Relaxed structures from a DFT study of Ge on As's site at the antiphase boundary on (110) in InAs (F-43m)

They can include metastable forms and reference structures, such as a clean host or a free molecule. Learned potentials proposed many of the starting structures, and made any amorphous part.

A guest at one site (As63GeIn64, charge -1), relaxed in r2SCAN:
128
Lattice="8.6396 -6.1091 0 8.6396 6.1091 0 0 0 34.6394" pbc="T T T"
As 4.319 -1.245 1.011
As 8.642 -1.238 1.011
As 12.955 -1.238 1.011
As 8.639 4.864 1.011
In 6.484 -2.766 1.094
In 10.799 -2.774 1.095
In 6.474 3.343 1.094
In 10.799 3.338 1.091
In 8.658 -5.824 3.174
As 6.496 -4.296 3.246
In 4.301 0.285 3.174
In 8.627 0.296 3.172
In 12.971 0.296 3.172
As 6.463 1.813 3.246
As 10.799 1.81 3.246
As 10.799 -4.276 3.258
As 4.332 -1.239 5.319
As 8.65 -1.223 5.307
As 12.949 -1.224 5.307
As 8.627 4.87 5.319
In 6.493 -2.742 5.416
In 6.466 3.367 5.416
In 10.799 3.374 5.408
In 10.799 -2.778 5.489
As 6.474 -4.409 7.535
As 6.489 1.7 7.535
As 10.801 1.715 7.532
In 8.686 -5.922 7.557
Ge 10.801 -4.396 7.557
In 8.644 0.134 7.578
In 12.958 0.134 7.578
In 4.277 0.187 7.557
In 4.348 -1.672 9.605
In 8.614 4.437 9.605
As 6.496 -3.261 9.705
As 10.801 -3.248 9.73
In 8.664 -1.686 9.668
In 12.937 -1.685 9.668
As 6.466 2.848 9.705
As 10.801 2.873 9.696
In 2.162 1.233 11.83
In 6.461 1.204 11.827
In 10.802 1.217 11.814
In 15.142 1.204 11.827
As 4.307 -0.317 11.901
As 8.633 -0.292 11.925
As 12.97 -0.292 11.925
As 8.656 5.792 11.901
As 6.486 -3.339 13.989
As 10.802 -3.343 14.01
As 6.477 2.77 13.989
As 10.801 2.764 13.989
In 4.321 -1.815 14.058
In 8.645 -1.811 14.07
In 12.958 -1.811 14.07
In 8.643 4.294 14.058
In 6.479 1.245 16.147
In 10.801 1.243 16.149
In 15.124 1.245 16.147
As 4.322 -0.288 16.225
As 8.64 -0.282 16.232
As 12.963 -0.282 16.231
In 2.162 1.241 16.161
As 8.641 5.821 16.225
As 6.482 -3.34 18.321
As 10.801 -3.339 18.329
As 6.48 2.769 18.321
As 10.801 2.77 18.321
In 4.322 -1.811 18.383
In 8.641 -1.81 18.387
In 12.961 -1.81 18.387
In 8.64 4.298 18.383
In 2.161 1.24 20.472
In 6.48 1.24 20.468
In 10.801 1.241 20.467
In 15.121 1.24 20.468
As 4.321 -0.288 20.559
As 8.641 -0.286 20.561
As 12.961 -0.286 20.561
As 8.641 5.821 20.559
As 6.481 -3.361 22.632
As 10.8 -3.361 22.635
As 6.48 2.748 22.632
As 10.8 2.748 22.632
In 4.321 -1.841 22.713
In 8.64 -1.841 22.714
In 12.96 -1.841 22.714
In 8.64 4.268 22.713
As 4.32 -0.198 24.85
As 8.64 5.911 24.85
As 8.64 -0.197 24.85
As 12.96 -0.197 24.85
In 2.16 1.383 24.899
In 6.48 1.384 24.898
In 10.8 1.384 24.898
In 15.12 1.384 24.898
In 6.48 -2.91 26.984
In 10.799 -2.91 26.984
As 4.32 -1.329 27.03
As 8.64 -1.328 27.03
As 12.959 -1.328 27.03
In 6.479 3.2 26.984
In 10.799 3.199 26.984
As 8.639 4.78 27.029
In 8.639 -5.795 29.169
As 6.479 -4.274 29.248
As 10.799 -4.275 29.247
In 4.319 0.314 29.169
In 8.639 0.315 29.169
In 12.959 0.315 29.169
As 6.479 1.835 29.248
As 10.799 1.835 29.248
As 4.32 -1.24 31.32
As 8.639 -1.239 31.319
As 12.959 -1.239 31.319
As 8.638 4.87 31.32
In 6.48 -2.767 31.414
In 10.799 -2.767 31.412
In 6.478 3.342 31.414
In 10.799 3.344 31.413
In 8.64 -5.825 33.497
In 4.318 0.284 33.497
In 8.638 0.285 33.495
In 12.96 0.285 33.495
As 6.48 -4.295 33.559
As 10.799 -4.295 33.555
As 6.477 1.814 33.559
As 10.799 1.813 33.555

A guest at one site (As63GeIn64, charge -1), relaxed in r2SCAN:
128
Lattice="8.6396 -6.1091 0 8.6396 6.1091 0 0 0 34.6394" pbc="T T T"
As 4.336 -1.243 1.007
As 8.64 -1.233 0.995
As 12.945 -1.243 1.006
As 8.64 4.866 1.01
In 6.494 -2.775 1.095
In 10.786 -2.775 1.095
In 6.47 3.35 1.09
In 10.81 3.35 1.09
In 8.64 -5.807 3.162
In 4.329 0.289 3.168
In 8.64 0.252 3.199
In 12.952 0.288 3.168
As 6.489 1.815 3.23
As 10.792 1.815 3.23
As 6.467 -4.303 3.251
As 10.813 -4.303 3.251
As 4.316 -1.245 5.311
Ge 8.64 -1.211 5.324
As 12.964 -1.245 5.311
As 8.64 4.879 5.311
In 6.531 -2.706 5.403
In 10.749 -2.706 5.403
In 6.481 3.362 5.397
In 10.799 3.361 5.397
As 6.464 -4.399 7.529
As 10.817 -4.4 7.529
In 8.641 0.149 7.52
In 8.64 -5.954 7.564
In 4.334 0.14 7.561
In 12.947 0.14 7.561
As 6.488 1.728 7.552
As 10.793 1.728 7.552
In 4.345 -1.673 9.648
In 12.936 -1.673 9.648
In 8.64 -1.642 9.627
In 8.64 4.439 9.645
As 6.495 -3.259 9.703
As 10.786 -3.259 9.703
As 6.467 2.877 9.719
As 10.814 2.878 9.719
In 2.161 1.211 11.824
In 6.486 1.216 11.829
In 10.795 1.217 11.829
In 15.12 1.211 11.824
As 4.326 -0.303 11.922
As 8.641 -0.309 11.927
As 12.955 -0.303 11.921
As 8.64 5.801 11.923
As 6.482 -3.344 13.993
As 10.799 -3.344 13.994
As 6.48 2.769 13.998
As 10.801 2.768 13.998
In 4.323 -1.815 14.072
In 8.64 -1.814 14.078
In 12.957 -1.815 14.072
In 8.64 4.294 14.075
As 4.321 -0.286 16.232
As 8.64 -0.285 16.237
As 12.96 -0.286 16.232
In 2.161 1.242 16.154
In 6.48 1.243 16.156
In 10.8 1.243 16.156
In 15.119 1.242 16.154
As 8.64 5.824 16.233
As 6.481 -3.341 18.324
As 10.8 -3.341 18.324
As 6.48 2.769 18.325
As 10.8 2.769 18.325
In 4.321 -1.812 18.391
In 8.64 -1.812 18.393
In 12.96 -1.812 18.391
In 8.64 4.298 18.391
In 2.161 1.239 20.472
In 6.48 1.239 20.472
In 10.8 1.239 20.472
In 15.12 1.239 20.472
As 4.321 -0.288 20.562
As 8.64 -0.288 20.564
As 12.96 -0.288 20.562
As 8.64 5.821 20.562
As 6.48 -3.363 22.634
As 10.8 -3.363 22.634
As 6.48 2.747 22.634
As 10.8 2.747 22.634
In 4.321 -1.842 22.718
In 8.64 -1.843 22.717
In 12.96 -1.842 22.718
In 8.64 4.267 22.718
As 8.64 -0.198 24.848
As 4.321 -0.198 24.851
As 12.96 -0.198 24.851
In 2.161 1.383 24.902
In 6.481 1.383 24.901
In 10.799 1.383 24.901
In 15.12 1.383 24.902
As 8.64 5.911 24.85
In 6.481 -2.91 26.987
In 10.8 -2.91 26.987
As 4.321 -1.329 27.029
As 8.64 -1.329 27.027
As 12.96 -1.329 27.029
In 6.48 3.2 26.986
In 10.8 3.2 26.986
As 8.64 4.78 27.03
In 8.64 -5.794 29.17
As 6.479 -4.276 29.247
As 10.801 -4.276 29.247
In 4.322 0.313 29.171
In 8.64 0.315 29.164
In 12.959 0.313 29.171
As 6.48 1.835 29.247
As 10.8 1.835 29.247
As 4.322 -1.239 31.32
As 8.64 -1.242 31.307
As 12.958 -1.239 31.32
As 8.64 4.869 31.317
In 6.481 -2.768 31.415
In 10.799 -2.768 31.415
In 6.479 3.345 31.414
In 10.801 3.345 31.414
In 8.64 -5.826 33.496
In 4.326 0.288 33.497
In 8.64 0.282 33.484
In 12.954 0.288 33.497
As 6.48 -4.3 33.556
As 10.801 -4.3 33.556
As 6.484 1.818 33.555
As 10.797 1.818 33.555

A guest at one site (As63GeIn64, charge -1), relaxed in r2SCAN:
128
Lattice="8.6396 -6.1091 0 8.6396 6.1091 0 0 0 34.6394" pbc="T T T"
As 4.339 -1.253 1.013
As 8.652 -1.234 0.996
As 12.953 -1.234 0.996
As 8.626 4.857 1.013
In 6.497 -2.766 1.087
In 10.802 -2.792 1.143
In 6.468 3.343 1.087
In 10.802 3.356 1.083
In 8.686 -5.79 3.154
As 6.482 -4.309 3.24
In 4.279 0.318 3.154
In 8.641 0.294 3.153
In 12.964 0.293 3.153
As 6.482 1.8 3.24
As 10.803 1.815 3.24
Ge 10.803 -4.309 3.251
In 10.802 -2.761 5.336
As 4.34 -1.236 5.304
As 8.647 -1.212 5.32
As 12.957 -1.212 5.321
As 8.625 4.874 5.304
In 6.495 -2.743 5.386
In 6.469 3.366 5.386
In 10.802 3.383 5.389
As 6.496 -4.388 7.536
As 10.801 -4.354 7.532
As 6.467 1.721 7.536
As 10.801 1.725 7.53
In 8.664 -5.961 7.551
In 4.299 0.148 7.551
In 8.633 0.156 7.564
In 12.97 0.156 7.564
In 4.319 -1.668 9.637
In 8.649 -1.668 9.647
In 12.952 -1.668 9.646
In 8.642 4.441 9.637
As 10.8 -3.255 9.726
As 6.486 -3.245 9.707
As 6.476 2.864 9.707
As 10.8 2.857 9.708
In 2.16 1.208 11.84
In 6.477 1.214 11.827
In 10.8 1.21 11.83
In 15.122 1.214 11.827
As 4.32 -0.311 11.919
As 8.638 -0.305 11.923
As 12.961 -0.306 11.923
As 8.639 5.798 11.919
As 6.48 -3.346 13.996
As 10.799 -3.344 14.002
As 6.478 2.763 13.996
As 10.799 2.765 13.995
In 4.321 -1.818 14.074
In 8.639 -1.817 14.076
In 12.959 -1.817 14.076
In 8.637 4.291 14.074
As 4.319 -0.29 16.233
As 8.639 -0.288 16.234
As 12.958 -0.288 16.234
In 2.159 1.24 16.161
In 6.478 1.239 16.157
In 10.799 1.24 16.156
In 15.119 1.239 16.157
As 8.639 5.819 16.233
As 6.479 -3.344 18.325
As 10.798 -3.343 18.327
As 6.478 2.765 18.325
As 10.798 2.765 18.325
In 4.319 -1.815 18.393
In 8.638 -1.814 18.394
In 12.958 -1.814 18.394
In 8.638 4.294 18.393
In 2.159 1.236 20.476
In 6.478 1.237 20.475
In 10.798 1.237 20.475
In 15.119 1.236 20.475
As 4.319 -0.291 20.563
As 8.638 -0.291 20.563
As 12.958 -0.291 20.563
As 8.638 5.818 20.563
As 6.479 -3.364 22.635
As 10.799 -3.364 22.634
As 6.479 2.745 22.635
As 10.799 2.745 22.635
In 4.319 -1.844 22.721
In 8.639 -1.844 22.721
In 12.958 -1.844 22.721
In 8.639 4.265 22.721
As 4.32 -0.199 24.851
As 8.639 -0.198 24.851
As 12.959 -0.198 24.851
In 2.16 1.383 24.904
In 6.479 1.383 24.906
In 10.799 1.383 24.906
In 15.119 1.383 24.906
As 8.639 5.91 24.851
In 6.481 -2.91 26.991
In 10.8 -2.908 26.986
As 4.321 -1.329 27.031
As 8.64 -1.328 27.03
As 12.96 -1.328 27.03
In 6.479 3.199 26.991
In 10.8 3.201 26.99
As 8.639 4.78 27.031
In 8.642 -5.795 29.176
As 10.801 -4.274 29.243
In 4.32 0.314 29.175
In 8.64 0.316 29.173
In 12.962 0.316 29.173
As 10.801 1.834 29.247
As 6.482 -4.274 29.25
As 6.479 1.835 29.25
As 4.321 -1.242 31.321
As 8.645 -1.235 31.32
As 12.957 -1.235 31.32
As 8.642 4.867 31.32
In 6.487 -2.761 31.417
In 10.801 -2.77 31.415
In 6.476 3.348 31.418
In 10.801 3.342 31.416
In 8.658 -5.827 33.502
In 4.306 0.282 33.502
In 8.631 0.298 33.496
In 12.973 0.299 33.496
As 6.5 -4.295 33.552
As 10.802 -4.28 33.559
As 6.465 1.814 33.553
As 10.802 1.814 33.557

A guest at one site (As63GeIn64, charge -1), relaxed in r2SCAN:
128
Lattice="8.6396 -6.1091 0 8.6396 6.1091 0 0 0 34.6394" pbc="T T T"
As 4.318 -1.257 1.006
As 12.962 -1.257 1.006
Ge 8.64 -1.246 1
As 8.64 4.868 1.007
In 6.527 -2.734 1.078
In 10.753 -2.734 1.079
In 6.481 3.342 1.076
In 10.799 3.342 1.076
In 8.639 -5.805 3.149
In 4.333 0.291 3.142
In 8.639 0.267 3.094
In 12.947 0.291 3.142
As 6.465 -4.304 3.236
As 10.815 -4.305 3.236
As 6.488 1.821 3.252
As 10.791 1.82 3.252
As 4.339 -1.221 5.312
As 8.64 -1.201 5.313
As 12.942 -1.221 5.312
As 8.64 4.886 5.308
In 6.498 -2.742 5.377
In 10.782 -2.742 5.376
In 6.468 3.381 5.383
In 10.813 3.381 5.382
As 6.48 -4.385 7.528
As 10.8 -4.384 7.528
As 6.483 1.733 7.531
As 10.797 1.733 7.53
In 8.64 -5.963 7.561
In 8.64 0.148 7.57
In 4.326 0.153 7.561
In 12.954 0.153 7.561
In 4.323 -1.667 9.645
In 12.958 -1.667 9.645
In 8.641 4.441 9.647
As 6.481 -3.252 9.706
As 10.8 -3.252 9.706
In 8.641 -1.668 9.653
As 6.479 2.862 9.71
As 10.801 2.862 9.71
In 2.161 1.212 11.831
In 6.48 1.213 11.832
In 10.801 1.212 11.832
In 15.12 1.212 11.831
As 4.321 -0.308 11.922
As 8.64 -0.308 11.927
As 12.96 -0.308 11.922
As 8.64 5.802 11.922
As 6.481 -3.345 13.995
As 10.801 -3.345 13.995
As 6.481 2.765 13.996
As 10.801 2.765 13.996
In 4.321 -1.817 14.078
In 8.641 -1.817 14.081
In 12.96 -1.817 14.078
In 8.641 4.293 14.078
As 4.321 -0.288 16.233
As 8.641 -0.287 16.235
As 12.96 -0.288 16.233
In 2.161 1.241 16.159
In 6.481 1.241 16.16
In 10.801 1.241 16.16
In 15.12 1.241 16.159
As 8.641 5.821 16.233
As 6.481 -3.343 18.325
As 10.8 -3.343 18.325
As 6.481 2.767 18.325
As 10.801 2.767 18.325
In 4.321 -1.814 18.396
In 8.641 -1.814 18.396
In 12.96 -1.814 18.396
In 8.641 4.296 18.396
In 2.161 1.237 20.478
In 6.481 1.238 20.478
In 10.8 1.238 20.478
In 15.12 1.237 20.478
As 4.321 -0.29 20.563
As 8.641 -0.29 20.561
As 12.96 -0.29 20.563
As 8.641 5.819 20.563
As 6.48 -3.364 22.636
As 10.8 -3.364 22.636
As 6.48 2.746 22.635
As 10.801 2.747 22.635
In 4.321 -1.843 22.724
In 8.64 -1.844 22.72
In 12.96 -1.843 22.724
In 8.64 4.266 22.724
As 8.64 -0.197 24.843
As 4.321 -0.198 24.851
As 12.959 -0.198 24.851
In 2.161 1.385 24.91
In 6.481 1.384 24.908
In 10.8 1.384 24.908
In 15.119 1.385 24.91
As 8.64 5.913 24.851
In 6.482 -2.908 26.996
In 10.798 -2.908 26.996
As 4.322 -1.328 27.031
As 8.64 -1.325 27.023
As 12.958 -1.328 27.031
In 6.479 3.202 26.993
In 10.801 3.202 26.993
As 8.64 4.779 27.028
In 8.64 -5.797 29.175
As 6.48 -4.279 29.249
As 10.8 -4.279 29.249
In 4.326 0.319 29.177
In 8.64 0.313 29.17
In 12.954 0.319 29.177
As 6.483 1.84 29.25
As 10.796 1.84 29.25
As 4.338 -1.24 31.317
As 8.64 -1.23 31.31
As 12.942 -1.241 31.316
As 8.64 4.869 31.322
In 6.495 -2.772 31.423
In 10.785 -2.772 31.423
In 6.469 3.357 31.418
In 10.811 3.357 31.417
In 8.639 -5.807 33.491
In 4.331 0.287 33.495
In 8.64 0.255 33.531
In 12.946 0.287 33.495
As 6.489 1.819 33.543
As 10.79 1.82 33.543
As 6.463 -4.307 33.562
As 10.815 -4.306 33.563
